Relaxed structures from a DFT study of MoHF5 adsorbed on Mo(110)

They can include metastable forms and reference structures, such as a clean host or a free molecule. Learned potentials proposed many of the starting structures, and made any amorphous part.

A slab (F5HMo65, net moment 0.6 μB), relaxed in rev-vdW-DF2 with the first 32 atoms held:
71
Lattice="10.9074 0 0 -3.6358 10.2836 0 0 0 25" pbc="T T F"
Mo 0 0 6
Mo 2.727 0 6
Mo 5.454 0 6
Mo 8.181 0 6
Mo -0.909 2.571 6
Mo 1.818 2.571 6
Mo 4.545 2.571 6
Mo 7.272 2.571 6
Mo -1.818 5.142 6
Mo 0.909 5.142 6
Mo 3.636 5.142 6
Mo 6.363 5.142 6
Mo -2.727 7.713 6
Mo 0 7.713 6
Mo 2.727 7.713 6
Mo 5.454 7.713 6
Mo 0.909 1.285 8.226
Mo 3.636 1.285 8.226
Mo 6.363 1.285 8.226
Mo 9.089 1.285 8.226
Mo 0 3.856 8.226
Mo 2.727 3.856 8.226
Mo 5.454 3.856 8.226
Mo 8.181 3.856 8.226
Mo -0.909 6.427 8.226
Mo 1.818 6.427 8.226
Mo 4.545 6.427 8.226
Mo 7.272 6.427 8.226
Mo -1.818 8.998 8.226
Mo 0.909 8.998 8.226
Mo 3.636 8.998 8.226
Mo 6.363 8.998 8.226
Mo 5.453 0 10.45
Mo 1.787 2.531 10.431
Mo -1.818 5.142 10.45
Mo 5.482 7.755 10.431
Mo 0 0 10.463
Mo 8.169 0.019 10.46
Mo 4.51 2.583 10.483
Mo 7.238 2.594 10.466
Mo 9.976 2.575 10.46
Mo 0.933 5.116 10.479
Mo 3.636 5.142 10.469
Mo 6.34 5.17 10.483
Mo -2.705 7.71 10.462
Mo 0.034 7.689 10.469
Mo 2.759 7.699 10.479
Mo -0.899 10.264 10.462
Mo 0.87 1.227 12.571
Mo 3.641 1.2 12.584
Mo 6.349 1.295 12.596
Mo 9.055 1.31 12.6
Mo -0.087 3.833 12.586
Mo 8.167 3.866 12.596
Mo -0.896 6.417 12.593
Mo 7.354 6.452 12.584
Mo -1.788 8.977 12.602
Mo 0.923 8.99 12.594
Mo 3.629 9.088 12.586
Mo 6.405 9.054 12.571
Mo 2.54 3.629 12.694
Mo 5.455 3.856 12.697
Mo 1.852 6.403 12.703
Mo 4.697 6.679 12.695
H 3.803 5.024 12.826
Mo 3.62 5.152 14.703
F 2.461 3.479 14.811
F 5.282 3.979 14.829
F 1.951 6.331 14.821
F 4.808 6.805 14.811
F 3.572 5.185 16.603

A slab (F5HMo65, net moment 0.6 μB), relaxed in rev-vdW-DF2 with the first 32 atoms held:
71
Lattice="10.9074 0 0 -3.6358 10.2836 0 0 0 25" pbc="T T F"
Mo 0 0 6
Mo 2.727 0 6
Mo 5.454 0 6
Mo 8.181 0 6
Mo -0.909 2.571 6
Mo 1.818 2.571 6
Mo 4.545 2.571 6
Mo 7.272 2.571 6
Mo -1.818 5.142 6
Mo 0.909 5.142 6
Mo 3.636 5.142 6
Mo 6.363 5.142 6
Mo -2.727 7.713 6
Mo 0 7.713 6
Mo 2.727 7.713 6
Mo 5.454 7.713 6
Mo 0.909 1.285 8.226
Mo 3.636 1.285 8.226
Mo 6.363 1.285 8.226
Mo 9.089 1.285 8.226
Mo 0 3.856 8.226
Mo 2.727 3.856 8.226
Mo 5.454 3.856 8.226
Mo 8.181 3.856 8.226
Mo -0.909 6.427 8.226
Mo 1.818 6.427 8.226
Mo 4.545 6.427 8.226
Mo 7.272 6.427 8.226
Mo -1.818 8.998 8.226
Mo 0.909 8.998 8.226
Mo 3.636 8.998 8.226
Mo 6.363 8.998 8.226
Mo 5.457 0.003 10.447
Mo 1.781 2.528 10.415
Mo 5.48 7.743 10.443
Mo -0.899 10.265 10.448
Mo 8.175 0.016 10.464
Mo 4.521 2.58 10.461
Mo 7.242 2.597 10.474
Mo 9.974 2.578 10.468
Mo -1.809 5.133 10.464
Mo 0.918 5.112 10.49
Mo 3.642 5.147 10.471
Mo 6.338 5.159 10.486
Mo -2.711 7.705 10.459
Mo 0.024 7.7 10.454
Mo 2.758 7.711 10.475
Mo 7.265 10.275 10.463
Mo 0.873 1.229 12.538
Mo 3.644 1.206 12.592
Mo 6.351 1.303 12.587
Mo 9.071 1.306 12.605
Mo 2.617 3.595 12.624
Mo 8.198 3.863 12.605
Mo -0.907 6.434 12.597
Mo 7.337 6.449 12.593
Mo -1.785 8.97 12.6
Mo 0.913 9.017 12.593
Mo 6.393 9.046 12.585
Mo 3.65 9.072 12.583
Mo -0.061 3.896 12.684
Mo 5.386 3.861 12.725
Mo 1.794 6.498 12.658
Mo 4.722 6.62 12.717
H 3.369 5.335 12.809
F 1.518 3.755 14.462
Mo 3.395 5.006 14.665
F 5.17 3.914 14.809
F 1.875 6.339 14.796
F 4.719 6.528 14.854
F 3.223 4.589 16.506

A slab (F5HMo65, net moment 0.8 μB), relaxed in rev-vdW-DF2 with the first 32 atoms held:
71
Lattice="10.9074 0 0 -3.6358 10.2836 0 0 0 25" pbc="T T F"
Mo 0 0 6
Mo 2.727 0 6
Mo 5.454 0 6
Mo 8.181 0 6
Mo -0.909 2.571 6
Mo 1.818 2.571 6
Mo 4.545 2.571 6
Mo 7.272 2.571 6
Mo -1.818 5.142 6
Mo 0.909 5.142 6
Mo 3.636 5.142 6
Mo 6.363 5.142 6
Mo -2.727 7.713 6
Mo 0 7.713 6
Mo 2.727 7.713 6
Mo 5.454 7.713 6
Mo 0.909 1.285 8.226
Mo 3.636 1.285 8.226
Mo 6.363 1.285 8.226
Mo 9.089 1.285 8.226
Mo 0 3.856 8.226
Mo 2.727 3.856 8.226
Mo 5.454 3.856 8.226
Mo 8.181 3.856 8.226
Mo -0.909 6.427 8.226
Mo 1.818 6.427 8.226
Mo 4.545 6.427 8.226
Mo 7.272 6.427 8.226
Mo -1.818 8.998 8.226
Mo 0.909 8.998 8.226
Mo 3.636 8.998 8.226
Mo 6.363 8.998 8.226
Mo -0.004 7.707 10.448
Mo 4.552 10.281 10.443
Mo 7.266 10.281 10.447
Mo -0.904 2.573 10.45
Mo 1.814 2.573 10.454
Mo 4.572 2.569 10.492
Mo 7.269 2.584 10.464
Mo 0.908 5.15 10.453
Mo 3.65 5.134 10.477
Mo 6.358 5.148 10.46
Mo 9.088 5.144 10.47
Mo 2.703 7.727 10.48
Mo 5.453 7.706 10.451
Mo 8.181 7.707 10.467
Mo -0.907 10.264 10.45
Mo 1.785 10.281 10.488
Mo 6.57 1.207 12.636
Mo 0.825 1.303 12.594
Mo 3.463 1.26 12.647
Mo 9.185 1.267 12.609
Mo 0.003 3.887 12.609
Mo 2.655 3.917 12.564
Mo 8.205 3.887 12.559
Mo -0.886 6.439 12.607
Mo 4.579 6.396 12.611
Mo 7.262 6.428 12.604
Mo 1.788 6.479 12.603
Mo 3.698 8.945 12.568
Mo -1.816 8.969 12.556
Mo 6.361 8.975 12.598
Mo 5.42 3.928 12.773
Mo 0.934 9.04 12.794
H 5.014 2.116 13.104
F 7.071 1.096 14.757
Mo 5.035 1.332 14.781
F 2.991 1.488 14.774
F 1.127 9.511 14.811
F 5.317 3.359 14.929
F 5.056 1.041 16.653

A slab (F5HMo65, net moment 0.3 μB), relaxed in rev-vdW-DF2 with the first 32 atoms held:
71
Lattice="10.9074 0 0 -3.6358 10.2836 0 0 0 25" pbc="T T F"
Mo 0 0 6
Mo 2.727 0 6
Mo 5.454 0 6
Mo 8.181 0 6
Mo -0.909 2.571 6
Mo 1.818 2.571 6
Mo 4.545 2.571 6
Mo 7.272 2.571 6
Mo -1.818 5.142 6
Mo 0.909 5.142 6
Mo 3.636 5.142 6
Mo 6.363 5.142 6
Mo -2.727 7.713 6
Mo 0 7.713 6
Mo 2.727 7.713 6
Mo 5.454 7.713 6
Mo 0.909 1.285 8.226
Mo 3.636 1.285 8.226
Mo 6.363 1.285 8.226
Mo 9.089 1.285 8.226
Mo 0 3.856 8.226
Mo 2.727 3.856 8.226
Mo 5.454 3.856 8.226
Mo 8.181 3.856 8.226
Mo -0.909 6.427 8.226
Mo 1.818 6.427 8.226
Mo 4.545 6.427 8.226
Mo 7.272 6.427 8.226
Mo -1.818 8.998 8.226
Mo 0.909 8.998 8.226
Mo 3.636 8.998 8.226
Mo 6.363 8.998 8.226
Mo 1.782 2.534 10.422
Mo 5.484 7.757 10.419
Mo 0.003 -0.001 10.46
Mo 5.453 0.002 10.451
Mo 8.171 0.019 10.46
Mo 4.509 2.585 10.487
Mo 7.239 2.596 10.469
Mo 9.981 2.565 10.454
Mo -1.806 5.14 10.466
Mo 0.922 5.12 10.51
Mo 3.637 5.141 10.481
Mo 6.337 5.172 10.469
Mo -2.694 7.708 10.453
Mo 0.027 7.695 10.47
Mo 2.76 7.705 10.477
Mo -0.901 10.265 10.461
Mo 0.845 1.245 12.576
Mo 3.623 1.193 12.581
Mo 6.335 1.284 12.601
Mo 9.055 1.29 12.595
Mo -0.031 3.792 12.646
Mo 8.105 3.848 12.564
Mo 7.346 6.459 12.578
Mo -1.764 8.943 12.613
Mo 0.926 8.988 12.598
Mo 6.415 9.048 12.56
Mo 3.624 9.105 12.587
Mo 2.54 3.605 12.698
Mo 5.462 3.853 12.706
H 3.771 5.054 12.726
Mo -0.959 6.422 12.667
Mo 1.884 6.464 12.664
Mo 4.724 6.697 12.683
F -0.589 5.031 14.263
Mo 3.597 5.179 14.59
F 1.977 6.335 14.849
F 4.761 6.807 14.842
F 2.469 3.531 14.856
F 5.23 4.024 14.874
